Relaxed crystal structures

Fe2PdCl8 (C2/m), relaxed in r2SCAN+U+rVV10:
{"group": "C2/m", "cell": {"a": 11.82, "b": 7.195, "c": 6.752, "beta": 93.57}, "sites": [["Fe", "4i", 0.2083, 0, 0.3288], ["Pd", "2a", 0, 0, 0], ["Cl", "4i", 0.1589, 0, 0.6329], ["Cl", "4i", 0.3883, 0, 0.3095], ["Cl", "8j", 0.1174, 0.2286, 0.1446]]}

Fe2OCl4 (Cm), relaxed in r2SCAN+U+rVV10:
{"group": "Cm", "cell": {"a": 11.773, "b": 3.499, "c": 7.736, "beta": 101.04}, "sites": [["Fe", "2a", 0, 0, 0], ["Fe", "2a", 0.0826, 0, 0.5873], ["O", "2a", 0.0265, 0, 0.7802], ["Cl", "2a", 0.6321, 0, 0.1182], ["Cl", "2a", 0.3576, 0, 0.9671], ["Cl", "2a", 0.7086, 0, 0.5851], ["Cl", "2a", 0.9464, 0, 0.3512]]}

Fe2OCl4 (Cmc21), relaxed in r2SCAN+U+rVV10:
{"group": "Cmc2_1", "cell": {"a": 3.449, "b": 13.504, "c": 13.092}, "sites": [["Fe", "4a", 0, 0.2446, 0.0386], ["Fe", "4a", 0, 0.9965, 0.9543], ["O", "4a", 0, 0.12, -0.002], ["Cl", "4a", 0, 0.739, 0.1642], ["Cl", "4a", 0, 0.504, 0.8297], ["Cl", "4a", 0, 0.7982, 0.9158], ["Cl", "4a", 0, 0.4403, 0.0748]]}

FePdOCl3 (Pm), relaxed in r2SCAN+U+rVV10:
{"group": "Pm", "cell": {"a": 3.397, "b": 11.218, "c": 5.854, "beta": 91.85}, "sites": [["Fe", "1a", 0, 0, 0], ["Fe", "1a", 0.4796, 0, 0.494], ["O", "1a", 0.4969, 0, 0.1613], ["O", "1a", -0.0271, 0, 0.6626], ["Cl", "2c", -0.0031, 0.2128, -0.0233], ["Cl", "2c", 0.4905, 0.213, 0.5], ["Pd", "2c", 0.2272, 0.348, 0.2428], ["Cl", "1b", 0.0115, 0.5, 0.0013], ["Cl", "1b", 0.4197, 0.5, 0.4907]]}

FePdOCl3 (Cm), relaxed in r2SCAN+U+rVV10:
{"group": "Cm", "cell": {"a": 12.139, "b": 3.366, "c": 7.124, "beta": 122.71}, "sites": [["Fe", "2a", 0, 0, 0], ["O", "2a", 0.4429, 0, 0.9897], ["Cl", "2a", 0.1932, 0, 0.0359], ["Cl", "2a", 0.0981, 0, 0.4487], ["Cl", "2a", 0.8748, 0, 0.5583], ["Pd", "2a", 0.4834, 0, 0.4963]]}

Fe2OCl4 (Cmc21), relaxed in r2SCAN+U+rVV10:
{"group": "Cmc2_1", "cell": {"a": 16.108, "b": 5.865, "c": 6.225}, "sites": [["Fe", "8b", 0.1045, 0.2166, 0], ["O", "4a", 0, 0.1266, -0.0196], ["Cl", "8b", 0.1779, 0.9328, 0.2031], ["Cl", "8b", 0.1055, 0.4231, 0.3306]]}

Fe2OCl4 (Cmc21), relaxed in PBE+U:
{"group": "Cmc2_1", "cell": {"a": 3.375, "b": 16.942, "c": 14.276}, "sites": [["Fe", "4a", 0, 0.1966, 0.0355], ["Fe", "4a", 0, -0.008, 0.9829], ["O", "4a", 0, 0.0942, 0.0097], ["Cl", "4a", 0, 0.7122, 0.1535], ["Cl", "4a", 0, 0.4772, 0.8647], ["Cl", "4a", 0, 0.7507, 0.9339], ["Cl", "4a", 0, 0.4371, 0.0839]]}
